Relaxed structures: Fm-3m LiI(100) on I4/mcm SrS2(001)

2 cells of LiI(100) on 1 of SrS2(001), with [010] along [010]; the film is strained by +2.2% and +2.2% in the plane and −1.2% along its normal. The learned potential PET-MAD placed the film on the substrate, for up to three pairs of terminations. DFT then relaxed up to 6 Å on each side of the interface, with the rest of the substrate held and the rest of the film rigid, and the same atoms of each slab alone.

The interface (14 I, 14 Li, 20 S and 10 Sr atoms), relaxed in r2SCAN+rVV10:
58
Lattice="6.1029 0 0 0 6.1029 0 0 0 51.84" pbc="T T F"
S 2.316 0.745 6.614
S 3.786 5.364 6.613
Sr 3.056 3.053 8.238
Sr 0.003 6.098 8.229
S 0.743 2.308 10.084
S 5.358 3.8 10.091
S 3.799 0.743 10.189
S 2.304 5.358 10.19
Sr 0 0 12.058
Sr 3.051 3.051 12.058
S 2.308 0.743 13.967
S 5.359 2.308 13.967
S 0.743 3.795 13.967
S 3.795 5.359 13.967
Sr 0 0 15.876
Sr 3.051 3.051 15.876
S 3.795 0.743 17.785
S 0.743 2.308 17.785
S 5.359 3.795 17.785
S 2.308 5.359 17.785
Sr 0 0 19.693
Sr 3.051 3.051 19.693
S 2.304 0.746 21.551
S 3.798 5.356 21.552
S 5.355 2.304 21.664
S 0.746 3.798 21.666
Sr 6.1 0.002 23.522
Sr 3.051 3.048 23.522
S 3.79 0.739 25.078
S 2.311 5.362 25.065
I 1.323 1.695 27.505
I 4.727 4.395 27.527
Li 4.37 1.317 27.562
Li 1.725 4.79 27.555
Li 1.432 1.587 30.441
Li 4.62 4.502 30.446
I 4.506 1.472 30.479
I 1.543 4.611 30.477
I 1.498 1.515 33.408
Li 4.55 1.515 33.408
Li 1.498 4.567 33.408
I 4.55 4.567 33.408
Li 1.498 1.515 36.356
I 4.55 1.515 36.356
I 1.498 4.567 36.356
Li 4.55 4.567 36.356
I 1.498 1.515 39.305
Li 4.55 1.515 39.305
Li 1.498 4.567 39.305
I 4.55 4.567 39.305
I 4.551 1.515 42.187
I 1.5 4.566 42.187
Li 1.515 1.529 42.305
Li 4.566 4.58 42.305
Li 4.553 1.523 44.964
Li 1.502 4.575 44.964
I 1.502 1.516 45.205
I 4.553 4.567 45.205

The strained slab of Fm-3m LiI(100) alone (14 I and 14 Li atoms), relaxed in r2SCAN+rVV10:
28
Lattice="6.1029 0 0 0 6.1029 0 0 0 30.72" pbc="T T F"
I 1.495 1.508 6.509
I 4.542 4.565 6.51
Li 4.509 1.491 6.761
Li 1.516 4.613 6.761
Li 1.471 1.528 9.401
Li 4.551 4.56 9.404
I 4.544 1.51 9.532
I 1.49 4.559 9.532
I 1.49 1.509 12.414
Li 4.541 1.509 12.414
Li 1.49 4.561 12.414
I 4.541 4.561 12.414
Li 1.49 1.509 15.362
I 4.541 1.509 15.362
I 1.49 4.561 15.362
Li 4.541 4.561 15.362
I 1.49 1.509 18.311
Li 4.541 1.509 18.311
Li 1.49 4.561 18.311
I 4.541 4.561 18.311
I 4.542 1.509 21.193
I 1.491 4.561 21.193
Li 1.506 1.523 21.311
Li 4.558 4.574 21.311
Li 4.544 1.518 23.97
Li 1.492 4.569 23.97
I 1.493 1.51 24.211
I 4.544 4.561 24.211
